Relaxed structures: P63/mmc Ta3AlC2(0001) on P-4m2 InGaAs2(100) [zincblende (110)]

12 cells of Ta3AlC2(0001) on 4 of InGaAs2(100), with [11-20] along [001]; the film is strained by +3.1% and −3.8% in the plane and +0.4% along its normal. The learned potential PET-MAD placed the film on the substrate, for up to three pairs of terminations. DFT then relaxed up to 6 Å on each side of the interface, with the rest of the substrate held and the rest of the film rigid, and the same atoms of each slab alone.

The strained slab of P63/mmc Ta3AlC2(0001) alone (24 Al, 48 C and 72 Ta atoms), relaxed in r2SCAN+rVV10:
144
Lattice="0 5.929 0 -16.5147 0 0 0 0 30.24" pbc="T T F"
Al -12.682 0.058 6.603
Al -7.177 0.058 6.603
Al -1.672 0.058 6.603
Al -15.434 1.54 6.603
Al -9.929 1.54 6.603
Al -4.424 1.54 6.603
Al -12.681 3.022 6.603
Al -7.177 3.023 6.603
Al -1.672 3.022 6.603
Al -15.434 4.505 6.603
Al -9.929 4.505 6.603
Al -4.425 4.505 6.603
Ta -16.386 0.059 8.83
Ta -10.881 0.059 8.83
Ta -5.376 0.059 8.83
Ta -13.633 1.541 8.83
Ta -8.129 1.541 8.829
Ta -2.624 1.541 8.83
Ta -16.386 3.023 8.83
Ta -10.881 3.023 8.83
Ta -5.376 3.023 8.83
Ta -13.633 4.505 8.83
Ta -8.129 4.505 8.83
Ta -2.624 4.505 8.83
C -14.568 0.059 10.099
C -9.063 0.059 10.099
C -3.558 0.059 10.099
C -11.815 1.541 10.099
C -6.31 1.541 10.099
C -0.805 1.541 10.099
C -14.568 3.023 10.099
C -9.063 3.023 10.099
C -3.558 3.023 10.099
C -11.815 4.505 10.099
C -6.31 4.505 10.099
C -0.805 4.505 10.099
Ta -12.752 0.059 11.419
Ta -7.247 0.059 11.419
Ta -1.742 0.059 11.419
Ta -15.504 1.541 11.419
Ta -9.999 1.541 11.419
Ta -4.494 1.541 11.419
Ta -12.752 3.023 11.419
Ta -7.247 3.023 11.419
Ta -1.742 3.023 11.419
Ta -15.504 4.505 11.419
Ta -9.999 4.505 11.419
Ta -4.495 4.505 11.419
C -16.449 0.059 12.722
C -10.944 0.059 12.722
C -5.439 0.059 12.722
C -13.697 1.541 12.722
C -8.192 1.541 12.722
C -2.687 1.541 12.722
C -16.449 3.023 12.722
C -10.944 3.023 12.722
C -5.439 3.023 12.722
C -13.697 4.505 12.722
C -8.192 4.505 12.722
C -2.687 4.505 12.722
Ta -14.646 0.059 13.995
Ta -9.141 0.059 13.995
Ta -3.636 0.059 13.995
Ta -11.894 1.541 13.995
Ta -6.389 1.541 13.995
Ta -0.884 1.541 13.995
Ta -14.646 3.023 13.995
Ta -9.141 3.023 13.995
Ta -3.636 3.023 13.995
Ta -11.894 4.505 13.995
Ta -6.389 4.505 13.995
Ta -0.884 4.505 13.995
Al -12.85 0.057 16.214
Al -7.346 0.057 16.214
Al -1.841 0.057 16.214
Al -15.603 1.539 16.214
Al -10.098 1.539 16.214
Al -4.593 1.539 16.214
Al -12.85 3.021 16.214
Al -7.346 3.021 16.214
Al -1.841 3.021 16.214
Al -15.603 4.504 16.214
Al -10.098 4.504 16.214
Al -4.593 4.504 16.214
Ta -14.645 0.058 18.436
Ta -9.14 0.058 18.436
Ta -3.635 0.058 18.436
Ta -11.893 1.54 18.436
Ta -6.388 1.54 18.436
Ta -0.883 1.54 18.436
Ta -14.645 3.022 18.436
Ta -9.14 3.022 18.436
Ta -3.635 3.022 18.436
Ta -11.893 4.505 18.436
Ta -6.388 4.505 18.436
Ta -0.883 4.505 18.436
C -16.439 0.057 19.699
C -10.934 0.057 19.699
C -5.429 0.057 19.699
C -13.686 1.539 19.699
C -8.181 1.539 19.699
C -2.676 1.539 19.699
C -16.439 3.021 19.699
C -10.934 3.021 19.699
C -5.429 3.021 19.699
C -13.686 4.504 19.699
C -8.181 4.504 19.699
C -2.676 4.504 19.699
Ta -12.734 0.058 21.024
Ta -7.229 0.058 21.024
Ta -1.724 0.058 21.024
Ta -15.486 1.54 21.024
Ta -9.982 1.54 21.024
Ta -4.477 1.54 21.024
Ta -12.734 3.022 21.024
Ta -7.229 3.022 21.024
Ta -1.724 3.022 21.024
Ta -15.486 4.505 21.024
Ta -9.982 4.505 21.024
Ta -4.477 4.505 21.024
C -14.559 0.057 22.333
C -9.055 0.057 22.333
C -3.55 0.057 22.333
C -11.807 1.539 22.333
C -6.302 1.539 22.333
C -0.797 1.539 22.333
C -14.559 3.022 22.333
C -9.055 3.022 22.333
C -3.55 3.022 22.333
C -11.807 4.504 22.333
C -6.302 4.504 22.333
C -0.797 4.504 22.333
Ta -16.381 0.06 23.584
Ta -10.876 0.06 23.584
Ta -5.371 0.06 23.584
Ta -13.629 1.542 23.584
Ta -8.124 1.542 23.584
Ta -2.619 1.542 23.584
Ta -16.381 3.025 23.584
Ta -10.876 3.025 23.584
Ta -5.371 3.025 23.584
Ta -13.629 4.507 23.584
Ta -8.124 4.507 23.584
Ta -2.619 4.507 23.584
